Relaxed structures: amorphous SiO2/HfO2 with an oxide layer of 75% Ga and 25% Ce

Each slab has the added oxide between SiO2 below and HfO2 above. Learned potentials melted, quenched and relaxed it. DFT then relaxed only its middle, for up to 12 steps.

A slab (Ce2Ga6Hf24O109Si24), relaxed in r2SCAN:
165
Lattice="10.5 0 0 0 10.5 0 0 0 29" pbc="T T F"
O 3.003 5.303 5.453
O 2.218 7.992 5.486
O 0.328 6.162 5.686
O 0.389 10.054 5.723
O 3.007 0.001 6.016
O 3.948 2.685 6.007
Si 1.937 6.441 5.991
O 8.006 0.011 6.144
O 5.602 4.932 6.233
O 9.13 8.247 6.212
Si 1.809 9.397 6.248
Si 4.059 4.326 6.299
O 8.254 5.712 6.451
Si 9.46 9.825 6.507
Si 9.542 6.713 6.564
Si 3.913 1.186 6.725
O 5.473 0.71 6.881
Si 6.841 5.403 7.23
Si 6.946 0.243 7.387
O 2.064 6.485 7.616
O 3.537 4.511 7.78
O 1.465 8.93 7.811
O 9.767 10.467 7.997
O 6.519 6.773 8.054
O 10.076 6.903 8.091
O 3.166 1.264 8.171
O 7.665 1.368 8.339
O 7.048 4.171 8.286
O 6.835 9.361 8.257
Si 1.074 7.456 8.451
Si 9.141 1.09 9.013
Si 6.793 7.977 9.113
O 10.055 2.446 9.249
Si 3.611 4.026 9.336
O 1.982 4.019 9.66
Si 3.19 1.232 9.767
Si 6.509 4.283 9.868
O 4.948 4.852 9.882
O 4.056 2.586 10.005
O 1.346 7.427 10.037
Si 0.869 2.887 10.144
O 8.045 7.793 10.075
O 5.532 8.311 10.124
O 1.706 1.502 10.346
O 3.787 10.363 10.342
O 9.09 0.222 10.375
O 7.521 5.321 10.597
O 6.583 2.935 10.754
O 6.226 0.318 11.021
Si 5.1 9.635 10.976
Si 8.206 6.652 11.206
O 0.241 3.526 11.476
O 9.776 6.681 11.471
Si 0.822 7.137 11.543
Si 6.653 1.694 11.79
Si 9.108 0.334 11.979
O 1.492 5.81 12.216
O 8.208 1.65 12.273
O 1.062 8.456 12.45
O 0.135 0.486 12.501
O 4.766 9.097 12.456
Si 0.698 4.465 12.71
O 7.516 6.868 12.664
O 8.47 9.589 12.795
O 5.823 1.722 13.201
Si 0.989 9.861 13.315
O 4.146 6.273 13.439
Ga 5.847 6.902 13.429
O 9.841 4.862 13.497
O 1.698 3.517 13.615
O 2.449 10.461 13.621
Hf 4.064 9.534 14.274
O 6.534 5.372 14.386
Ga 8.941 9.371 14.534
Hf 8.534 5.722 14.68
O 5.783 8.321 14.669
O 0.221 9.581 14.73
Si 3.463 6.474 14.897
Hf 6.367 1.732 15.117
O 8.137 2.538 15.075
O 3.09 8.037 15.087
O 2.199 5.516 15.248
O 8.455 7.67 15.197
Ce 2.65 3.155 15.402
O 5.245 3.402 15.451
O 4.677 0.472 15.616
O 7.697 10.294 15.681
Ga 9.73 2.786 15.85
O 0.879 1.932 15.92
Si 5.927 4.86 15.931
O 4.638 5.961 16.008
O 10.063 4.601 16.105
Ga 6.869 8.509 16.091
O 7.589 5.041 16.369
O 2.789 4.312 17.438
Ce 0.955 5.78 17.357
O 2.838 1.791 17.516
O 6.267 1.78 17.467
O 9.415 1.937 17.546
O 6.651 7.267 17.463
O 2.635 9.803 17.494
O 6.152 9.7 17.556
O 9.71 9.858 17.572
Hf 0.963 0.453 17.731
O 5.697 4.613 17.655
O 2.791 6.94 17.713
O 9.531 6.872 17.683
Hf 4.405 0.383 17.797
Hf 7.932 0.385 17.9
Ga 7.893 5.902 18.033
Ga 4.163 5.607 18.144
O 0.737 4.149 18.952
O 7.972 4.237 18.988
Hf 2.626 3.067 19.091
Hf 6.066 3.122 19.076
Hf 9.716 8.326 19.119
Hf 2.638 8.364 19.11
Hf 9.573 3.061 19.211
Hf 6.164 8.303 19.161
O 0.933 9.491 19.282
O 4.398 9.452 19.3
O 7.93 9.46 19.342
O 0.907 1.634 19.449
O 4.485 1.65 19.486
O 4.268 4.167 19.536
O 4.566 6.891 19.518
O 0.908 6.985 19.545
O 7.871 1.682 19.584
O 7.862 6.921 19.645
O 2.659 2.799 21.238
O 6.156 2.799 21.234
O 9.657 2.801 21.235
O 2.659 8.046 21.221
O 6.162 8.05 21.22
O 9.666 8.047 21.218
O 2.66 0.271 21.425
O 6.159 0.273 21.429
O 9.662 0.273 21.422
O 2.662 5.517 21.421
O 6.16 5.52 21.413
O 9.661 5.519 21.418
Hf 0.911 1.388 21.717
Hf 4.41 1.389 21.721
Hf 7.911 1.389 21.718
Hf 0.912 6.634 21.701
Hf 4.411 6.636 21.7
Hf 7.911 6.637 21.699
Hf 2.661 4.052 22.819
Hf 6.16 4.055 22.814
Hf 9.659 4.053 22.817
Hf 2.66 9.295 22.809
Hf 6.161 9.297 22.81
Hf 9.662 9.296 22.806
O 0.906 2.754 23.191
O 4.412 2.757 23.194
O 7.908 2.759 23.19
O 0.911 5.197 23.235
O 4.412 5.201 23.235
O 7.908 5.203 23.233
O 0.91 7.998 23.177
O 4.414 8.004 23.172
O 7.913 8.004 23.172
O 0.91 10.441 23.238
O 4.407 10.444 23.244
O 7.914 10.445 23.239

A slab (Ce2Ga6Hf24O109Si24), relaxed in r2SCAN:
165
Lattice="10.5 0 0 0 10.5 0 0 0 29" pbc="T T F"
O 7.656 1.917 5.55
O 2.867 2.865 5.514
O 5.545 3.432 5.481
O 0.218 3.483 5.476
O 0.972 0.906 5.613
O 0.403 8.743 5.67
O 8.999 10.304 5.669
O 10.279 6.094 5.787
O 8.203 4.44 5.886
Si 1.363 2.436 6.003
Si 7.058 3.302 6.098
Si 9.795 4.607 6.237
O 2.228 7.192 6.199
Si 0.024 10.211 6.191
Si 7.805 0.562 6.415
Si 4.264 2.882 6.36
Si 0.621 7.326 6.41
O 6.435 10.212 6.41
O 4.045 9.175 6.66
O 4.459 1.349 6.889
Si 3.308 7.849 7.208
Si 5.028 10.358 7.193
O 4.31 6.599 7.498
O 1.403 2.57 7.625
O 4.238 3.925 7.618
O 6.815 3.069 7.669
O 10.083 4.404 7.848
O 0.079 10.281 7.828
O 8.265 0.832 7.96
O 2.075 5.135 8.03
O 0.199 7.421 7.994
Si 3.682 5.298 8.251
Si 1.043 3.939 8.424
O 2.537 8.238 8.597
O 5.268 10.115 8.772
Si 9.358 0.05 8.881
O 8.606 9.104 9.063
Si 7.026 3.256 9.248
Si 1.174 7.589 9.296
O 6.356 4.674 9.611
O 8.539 3.647 9.844
O 3.918 5.234 9.828
O 6.319 1.949 9.892
O 1.504 3.427 9.931
Si 5.183 0.764 10.003
O 8.385 6.427 10.006
O 9.603 0.881 10.198
O 3.72 1.537 10.178
Si 8.748 8.014 10.23
O 1.797 6.555 10.356
O 10.435 8.077 10.454
Si 5.276 5.217 10.682
Si 8.701 5.001 10.764
Si 2.442 2.393 10.87
O 5.66 6.657 11.229
O 5.633 10.344 11.251
O 1.367 1.277 11.365
O 7.763 8.527 11.396
Si 10.307 1.053 11.647
O 10.02 5.444 11.626
O 5.274 4.15 11.895
Ga 0.834 6.678 11.874
O 7.961 4.502 12.2
Si 6.651 9.457 12.163
O 2.917 3.079 12.254
O 9.546 2.258 12.446
O 10.223 10.123 12.355
Ga 5.352 6.881 13.005
O 1.449 8.085 13.006
O 7.556 10.478 13.03
Si 8.484 3.227 13.202
O 5.754 8.622 13.208
O 3.725 6.062 13.398
Si 0.127 9.073 13.504
O 9.464 7.944 13.578
O 7.174 2.424 13.696
Ce 4.375 3.735 13.706
Hf 8.827 6.048 13.801
O 0.485 5.751 13.922
O 6.579 5.879 13.981
Si 7.063 0.878 14.274
Ga 2.568 7.2 14.293
O 9.04 4.117 14.424
O 5.5 0.676 14.582
O 0.597 9.899 14.776
O 0.733 2.682 15.117
O 3.768 8.262 15.174
Ga 4.413 9.936 15.317
Ga 1.27 0.989 15.44
O 2.959 4.043 15.419
O 8.041 0.602 15.523
Hf 0.953 4.614 15.463
O 8.223 6.484 15.709
O 3.082 0.708 15.755
O 5.564 3.908 15.755
Ga 6.536 5.492 15.828
O 2.082 6.531 15.926
O 5.128 6.137 16.995
O 0.421 0.785 17.096
O 10.474 5.442 17.139
Hf 8.981 0.178 17.207
Hf 3.96 3.749 17.189
O 4.858 9.359 17.151
Hf 3.329 7.418 17.277
O 4.986 1.919 17.427
O 9.691 8.74 17.382
O 2.34 9.242 17.403
Hf 8.895 6.798 17.616
Hf 3.382 0.527 17.882
O 2.442 2.456 17.92
O 7.566 5.082 17.856
O 8.708 2.103 18.012
O 2.79 5.18 18.027
O 7.29 10.472 18.305
Ce 6.72 2.167 18.623
O 7.27 7.553 18.611
Hf 0.624 1.913 18.834
Hf 6.028 5.827 18.843
Hf 0.848 9.102 18.771
Hf 5.946 9.113 18.831
Hf 1.033 5.551 18.897
O 1.982 7.383 18.876
O 5.118 3.98 19.081
O 9.941 0.203 19.343
O 1.958 0.333 19.294
O 10.04 7.064 19.321
O 4.709 7.412 19.266
O 4.783 0.229 19.392
O 0.03 3.792 19.361
O 0.784 2.049 20.975
O 6.033 2.048 20.973
O 0.786 5.549 20.976
O 6.035 5.55 20.976
O 0.785 9.048 20.975
O 6.035 9.048 20.976
O 3.506 2.047 21.17
O 8.757 2.046 21.169
O 3.506 5.545 21.17
O 8.757 5.545 21.171
O 3.507 9.044 21.171
O 8.756 9.046 21.171
Hf 4.62 0.296 21.458
Hf 9.87 0.296 21.457
Hf 4.62 3.795 21.458
Hf 9.872 3.795 21.459
Hf 4.621 7.295 21.46
Hf 9.871 7.296 21.459
Hf 2.034 2.044 22.559
Hf 7.284 2.044 22.559
Hf 2.034 5.544 22.561
Hf 7.285 5.544 22.56
Hf 2.035 9.043 22.56
Hf 7.285 9.043 22.559
O 0.739 0.298 22.932
O 5.988 0.299 22.931
O 0.738 3.798 22.933
O 5.989 3.798 22.931
O 0.738 7.299 22.935
O 5.988 7.298 22.934
O 3.18 0.294 22.981
O 8.43 0.294 22.981
O 3.18 3.794 22.984
O 8.431 3.794 22.983
O 3.179 7.292 22.983
O 8.429 7.293 22.983

A slab (Ce2Ga6Hf24O109Si24), relaxed in r2SCAN:
165
Lattice="10.5 0 0 0 10.5 0 0 0 29" pbc="T T F"
O 1.528 5.65 5.373
O 10.086 7.745 5.472
O 4.692 8.739 5.513
O 2.846 0.21 5.621
O 0.362 1.265 5.648
O 2.357 2.89 5.574
O 7.409 8.107 5.56
O 3.949 4.829 5.997
O 2.122 8.178 5.992
O 8.904 10.155 6.042
Si 1.901 1.433 6.136
Si 2.369 4.428 6.127
Si 0.961 7.053 6.054
Si 8.849 8.543 6.193
Si 3.306 9.261 6.22
O 8.444 2.309 6.273
O 6.804 4.389 6.286
Si 5.981 8.136 6.324
Si 9.491 1.085 6.493
Si 5.364 5.053 6.767
O 5.612 6.641 6.807
Si 8.04 3.655 7.097
O 9.398 4.539 7.348
O 1.598 4.3 7.583
O 0.579 6.617 7.571
O 6.166 9.104 7.631
O 1.927 1.31 7.769
O 8.875 8.168 7.767
O 3.611 9.394 7.819
O 9.86 1.13 8.08
Si 0.256 5.11 8.086
O 5.057 4.369 8.198
O 7.438 3.297 8.574
Si 4.966 9.235 8.71
Si 0.757 1.27 8.885
Si 6.155 3.931 9.322
Si 8.842 8.514 9.364
O 5.082 0.026 9.686
O 0.15 5.019 9.683
O 4.853 7.912 9.695
O 0.988 10.476 9.779
O 0.815 2.522 9.851
O 10.296 8.121 9.906
O 7.743 7.507 9.952
O 2.363 8.248 9.972
O 6.589 5.276 10.052
O 8.42 9.914 10.104
Si 1.028 9.02 10.424
O 5.698 2.948 10.523
Si 0.793 3.883 10.673
Si 7.258 6.399 10.94
Si 3.685 7.935 10.857
Si 4.99 0.015 11.316
O 2.189 4.3 11.283
Si 8.098 10.237 11.696
O 4.055 9.274 11.767
O 10.169 3.691 11.864
O 8.423 5.708 11.858
O 3.292 6.807 11.924
O 6.485 10.406 11.886
O 4.323 1.377 11.956
Si 5.147 2.767 12.03
O 0.993 9.144 12.025
O 8.8 1.142 12.06
O 6.217 6.761 12.138
O 4.587 4.162 12.648
Si 9.618 4.981 12.713
O 8.524 9.033 12.686
Ga 2.796 4.693 12.945
O 0.317 5.928 13.122
O 6.332 2.579 13.195
Ga 8.986 2.27 13.398
Ce 1.724 7.738 13.406
Ce 6.539 5.388 13.648
O 8.687 4.099 13.767
O 2.092 3.256 13.903
Ga 9.092 8.352 14.235
O 3.047 5.87 14.412
O 8.249 6.641 14.475
O 10.345 1.853 14.643
Si 6.288 2.124 14.796
O 0.299 8.393 14.766
O 3.363 8.62 14.771
Si 1.432 2.27 14.922
O 7.886 1.826 14.987
O 5.345 0.859 15.106
O 2.291 0.922 15.194
O 5.783 6.838 15.151
O 5.852 3.466 15.657
Hf 3.78 10.331 15.757
Hf 3.867 6.898 15.885
Ga 7.396 7.175 16.046
O 8.271 8.799 15.967
O 1.093 2.96 16.399
Hf 9.308 2.01 16.566
O 4.003 8.656 17.12
O 8.046 3.657 17.181
O 5.048 5.882 17.324
O 2.638 5.989 17.34
O 10.403 0.388 17.381
O 7.928 0.779 17.372
Ga 9.067 9.445 17.539
Hf 6.011 4.125 17.613
O 7.583 6.228 17.604
O 3.796 0.599 17.72
Hf 1.879 4.115 17.85
O 0.228 5.35 17.834
O 3.964 3.69 18.122
Ga 9.165 4.533 18.328
O 9.954 2.775 18.53
O 10.112 8.226 18.455
O 7.509 9.019 18.706
O 6.034 2.387 18.831
Hf 3.781 9.279 18.98
Hf 3.923 6.15 19.068
Hf 7.236 0.642 19.177
Hf 0.479 1.138 19.202
Hf 3.999 1.89 19.197
O 2.03 2.514 19.156
Hf 0.638 6.826 19.204
Hf 7.115 7.126 19.329
O 2.474 7.762 19.307
O 5.193 7.797 19.384
O 2.203 0.002 19.732
O 5.34 0.043 19.748
O 2.134 5.21 19.736
O 5.78 5.276 19.669
O 9.156 0.291 19.794
O 8.999 5.662 19.761
O 0.359 1.334 21.364
O 3.86 1.332 21.366
O 7.362 1.335 21.365
O 0.362 6.582 21.363
O 3.86 6.582 21.361
O 7.36 6.584 21.363
O 0.364 4.056 21.56
O 3.862 4.056 21.561
O 7.362 4.057 21.559
O 0.366 9.307 21.561
O 3.863 9.306 21.561
O 7.362 9.308 21.56
Hf 2.113 5.17 21.848
Hf 5.612 5.171 21.847
Hf 9.113 5.171 21.846
Hf 9.114 10.421 21.848
Hf 2.115 10.421 21.851
Hf 5.613 10.421 21.85
Hf 0.363 2.584 22.949
Hf 7.363 2.585 22.949
Hf 0.364 7.834 22.948
Hf 3.862 7.833 22.948
Hf 7.362 7.835 22.948
Hf 3.863 2.585 22.95
O 2.111 1.293 23.32
O 5.612 1.292 23.32
O 9.113 1.289 23.321
O 2.115 6.542 23.317
O 5.611 6.541 23.318
O 9.111 6.539 23.318
O 2.113 3.734 23.378
O 5.613 3.733 23.375
O 9.113 3.73 23.371
O 2.113 8.983 23.38
O 5.612 8.982 23.376
O 9.113 8.979 23.371

A slab (Ce2Ga6Hf24O109Si24), relaxed in r2SCAN:
165
Lattice="10.5 0 0 0 10.5 0 0 0 29" pbc="T T F"
O 2.196 9.582 5.325
O 3.457 1.497 5.464
O 4.907 9.695 5.483
O 2.229 6.995 5.61
O 3.56 4.339 5.707
O 10.252 8.343 5.84
Si 3.481 10.419 5.895
Si 1.383 8.343 6.044
O 7.583 8.795 6.095
Si 3.714 2.834 6.394
Si 2.72 5.62 6.374
O 10.402 2.577 6.605
Si 6.082 9.27 6.56
O 9.355 0.16 6.68
O 1.267 4.969 6.694
Si 9.071 9.065 6.751
O 5.261 2.635 6.914
O 6.335 0.138 7.375
Si 0.986 3.529 7.368
O 5.471 8.047 7.424
Si 9.438 1.567 7.461
O 2.467 2.821 7.491
O 3.37 10.364 7.535
O 7.912 2.169 7.614
O 3.667 6.087 7.62
O 1.453 8.596 7.65
Si 6.341 1.71 7.73
O 9.073 8.654 8.339
Si 4.519 7.212 8.432
Si 2.511 9.425 8.553
O 0.241 3.894 8.742
O 10.253 1.353 8.855
O 9.43 6.233 9.08
O 3.45 8.221 9.143
O 5.896 1.903 9.274
O 5.439 6.407 9.447
Si 9.101 7.695 9.614
O 1.671 10.299 9.564
Si 10.194 4.976 9.833
Si 0.597 0.864 10.136
O 7.658 7.631 10.323
O 3.95 0.392 10.425
Si 5.084 1.521 10.613
Si 6.369 6.769 10.725
O 10.233 8.055 10.675
O 9.074 4.239 10.759
O 1.211 2.145 10.92
O 0.864 5.477 10.853
O 10.362 0.012 11.291
O 6.674 5.267 11.326
O 4.546 2.884 11.36
O 6.062 0.635 11.607
O 5.475 7.657 11.691
Si 0.316 9.039 11.808
Ce 3.983 9.205 11.811
Si 7.912 4.279 11.858
O 1.901 8.842 11.978
O 7.197 2.861 12.067
O 3.151 6.054 12.225
Si 1.58 5.55 12.327
Si 1.26 2.512 12.508
O 2.034 3.97 12.65
Si 7.04 1.355 12.709
Ce 4.508 4.492 12.736
O 8.425 0.677 12.938
O 2.254 1.468 13.284
O 10.383 2.644 13.279
O 8.289 4.857 13.303
O 10.145 8.71 13.251
O 0.748 6.222 13.502
O 4.284 8.761 13.859
O 7.224 8.891 13.873
O 6.111 1.407 14.027
O 6.028 6.062 13.993
Ga 8.761 9.757 14.034
Ga 5.921 7.873 14.424
O 4.019 2.841 14.604
Si 7.299 5.147 14.581
Ga 0.28 7.567 14.691
Si 2.74 1.775 14.825
O 6.357 3.829 14.86
Ga 10.168 2.101 15.017
O 10.026 0.218 15.069
Si 5.584 2.428 15.153
O 3.2 0.397 15.478
O 1.538 2.406 15.725
O 8.224 5.836 15.652
O 1.796 7.887 15.715
O 9.385 8.226 15.789
Hf 3.432 8.962 15.751
O 8.868 2.684 16.049
O 5.14 7.893 16.096
O 5.444 1.759 16.545
Ga 9.709 9.969 16.71
Hf 8.524 6.893 17.362
O 8.158 0.228 17.45
O 6.685 5.889 17.665
O 0.07 6.391 17.715
O 0.121 1.08 17.77
O 3.445 8.965 17.773
O 3.568 3.305 17.929
O 0.062 3.627 17.941
O 3.482 6.354 17.886
O 7.214 8.354 17.938
O 0.33 9.058 17.871
Hf 8.857 2.295 18.032
Hf 1.698 2.454 18.058
O 7.013 3.151 18.138
Hf 5.345 7.331 18.167
Hf 1.723 7.475 18.203
Ga 5.284 2.387 18.282
O 5.361 0.692 19.072
O 2.143 0.85 19.237
O 8.655 6.011 19.25
Hf 7.353 9.961 19.244
Hf 6.989 4.759 19.397
Hf 3.524 4.875 19.399
Hf 10.46 5.006 19.399
Hf 3.702 10.089 19.457
Hf 0.109 10.256 19.473
O 8.85 0.904 19.683
O 5.266 5.98 19.708
O 1.741 6.054 19.657
O 1.796 3.527 19.833
O 5.335 8.722 19.779
O 5.223 3.484 19.891
O 8.862 3.586 19.864
O 1.866 8.781 19.866
O 8.973 8.88 19.865
O 0.094 4.686 21.523
O 3.594 4.685 21.524
O 7.096 4.687 21.523
O 0.094 9.934 21.505
O 3.591 9.933 21.505
O 7.093 9.934 21.507
O 0.096 2.163 21.714
O 3.599 2.161 21.713
O 7.098 2.163 21.715
O 0.095 7.408 21.706
O 3.596 7.409 21.708
O 7.095 7.408 21.707
Hf 1.847 3.277 22.009
Hf 5.347 3.277 22.01
Hf 8.846 3.279 22.009
Hf 1.845 8.526 21.99
Hf 5.346 8.525 21.989
Hf 8.846 8.524 21.99
Hf 0.096 0.688 23.093
Hf 3.597 0.687 23.093
Hf 7.097 0.688 23.094
Hf 0.095 5.944 23.102
Hf 3.595 5.945 23.103
Hf 7.095 5.945 23.104
O 1.847 1.838 23.529
O 5.348 1.837 23.532
O 8.847 1.837 23.531
O 1.843 4.653 23.478
O 5.345 4.653 23.478
O 8.844 4.653 23.479
O 1.844 7.094 23.523
O 5.345 7.095 23.525
O 8.845 7.094 23.525
O 1.847 9.9 23.458
O 5.344 9.899 23.456
O 8.848 9.898 23.457

A slab (Ce2Ga6Hf24O109Si24), relaxed in r2SCAN:
165
Lattice="10.5 0 0 0 10.5 0 0 0 29" pbc="T T F"
O 2.8 1.732 5.256
O 3.78 4.45 5.35
O 2.109 9.531 5.489
O 5.702 6.305 5.604
O 2.849 6.98 5.681
Si 3.501 2.99 6.039
Si 4.111 5.93 6
O 8.087 7.658 6.075
Si 2.239 0.499 6.187
Si 1.842 8.138 6.33
O 0.204 7.961 6.387
O 4.866 2.257 6.529
O 8.111 5.045 6.477
Si 7.133 6.383 6.477
O 0.777 1.049 6.614
O 9.102 10.183 6.592
Si 9.228 8.556 6.844
O 8.94 2.442 6.902
Si 9.775 1.052 7.201
O 2.535 3.349 7.303
O 3.264 0.193 7.468
Si 8.142 3.76 7.502
O 4.159 5.885 7.624
O 6.579 3.515 7.78
O 2.259 8.384 7.899
Si 5.511 2.351 8.003
O 6.653 6.576 8.019
O 4.837 8.443 8.033
O 8.918 8.432 8.435
Si 3.508 9.333 8.362
Si 5.133 6.892 8.467
O 6.283 1.079 8.649
O 9.939 0.973 8.821
Si 2.794 3.078 8.872
O 8.663 4.085 9.013
O 4.367 2.756 9.072
O 1.837 1.909 9.394
O 2.498 4.377 9.841
O 7.104 9.528 9.848
O 3.329 9.474 9.94
Si 0.412 1.461 10.018
O 5.031 6.525 9.966
Si 8.334 8.487 9.956
Si 6.561 0.487 10.148
Si 9.298 4.119 10.49
O 10.101 5.538 10.569
O 7.828 7.128 10.634
O 10.198 2.764 10.728
O 0.799 0.185 10.932
O 5.17 0.353 10.991
O 9.373 9.152 10.997
O 7.361 1.464 11.2
Si 4.111 9.691 11.335
Si 2.735 4.764 11.419
O 0.933 7.707 11.366
Si 4.816 6.777 11.517
O 8.127 4.347 11.644
Si 0.343 9.254 11.594
O 3.338 6.239 11.73
Si 0.361 6.238 11.832
O 4.894 8.351 11.836
O 3.754 3.675 12.023
Ce 5.84 3.459 12.181
O 1.356 5.016 12.225
O 5.876 5.748 12.199
Ga 7.868 6.178 12.157
O 3.082 10.184 12.441
O 7.405 9.503 12.729
Ga 7.019 0.73 12.976
O 9.811 6.417 13.101
O 0.677 9.484 13.181
O 5.574 1.845 13.256
Si 2.221 9.596 13.701
O 7.249 6.989 13.774
Si 7.212 8.606 14.053
O 2.948 8.205 14.167
O 6.9 4.073 14.59
O 5.839 9.251 14.726
O 7.513 1.241 14.765
O 0.751 4.611 15.034
Ga 10.389 6.239 15.021
O 2.526 10.472 15.026
O 8.281 8.915 15.204
Ga 6.999 5.838 15.323
Si 7.078 2.7 15.526
Ce 3.93 9.021 15.875
O 8.738 6.09 15.979
Ga 7.239 10.195 16.018
O 1.026 7.206 16.146
O 5.684 6.719 16.238
O 5.668 2.418 16.261
O 8.322 2.836 16.542
Hf 1.494 4.05 16.682
O 5.752 10.195 17.248
O 3.018 2.693 17.528
O 8.227 10.353 17.533
O 2.824 5.275 17.626
O 0.296 2.834 17.731
O 3.294 0.173 17.838
O 0.171 5.323 17.808
O 3.613 7.836 17.814
Hf 4.908 1.605 17.9
O 0.269 0.413 17.965
Hf 9.001 1.644 18.007
Hf 8.758 6.487 18.027
Hf 1.586 6.966 18.049
O 6.99 5.207 18.09
Hf 5.553 6.883 18.281
Ga 1.786 1.485 18.399
O 7.367 7.896 18.393
O 10.123 7.876 18.489
O 6.945 1.82 18.644
Hf 6.883 9.895 19.161
O 5.001 3.154 19.29
Hf 3.34 4.295 19.397
Hf 3.552 9.427 19.433
Hf 0.091 9.591 19.436
Hf 6.962 3.775 19.483
Hf 0.061 4.166 19.521
O 1.8 8.415 19.491
O 8.891 3.004 19.575
O 5.335 8.469 19.572
O 5.123 0.439 19.808
O 1.774 3.064 19.756
O 4.986 5.672 19.806
O 8.77 0.133 19.889
O 8.896 5.586 19.855
O 1.69 5.68 19.889
O 1.8 0.364 19.953
O 3.478 4.456 21.528
O 6.978 4.455 21.53
O 10.477 4.457 21.531
O 3.478 9.705 21.528
O 6.977 9.706 21.529
O 10.477 9.707 21.527
O 3.478 1.732 21.724
O 6.979 1.733 21.726
O 10.478 1.734 21.725
O 3.478 6.983 21.726
O 6.979 6.982 21.725
O 10.479 6.985 21.722
Hf 1.727 0.621 22.01
Hf 5.228 0.62 22.013
Hf 8.727 0.621 22.012
Hf 1.727 5.871 22.013
Hf 5.228 5.871 22.013
Hf 8.729 5.87 22.013
Hf 3.478 3.206 23.111
Hf 6.978 3.208 23.113
Hf 10.478 3.206 23.113
Hf 3.478 8.456 23.113
Hf 6.98 8.455 23.112
Hf 10.479 8.455 23.111
O 1.727 2.06 23.536
O 5.228 2.06 23.537
O 8.729 2.062 23.538
O 1.731 4.501 23.485
O 5.224 4.501 23.486
O 8.725 4.502 23.488
O 1.727 7.31 23.538
O 5.229 7.31 23.538
O 8.731 7.31 23.538
O 1.726 9.751 23.484
O 5.228 9.75 23.486
O 8.727 9.751 23.485
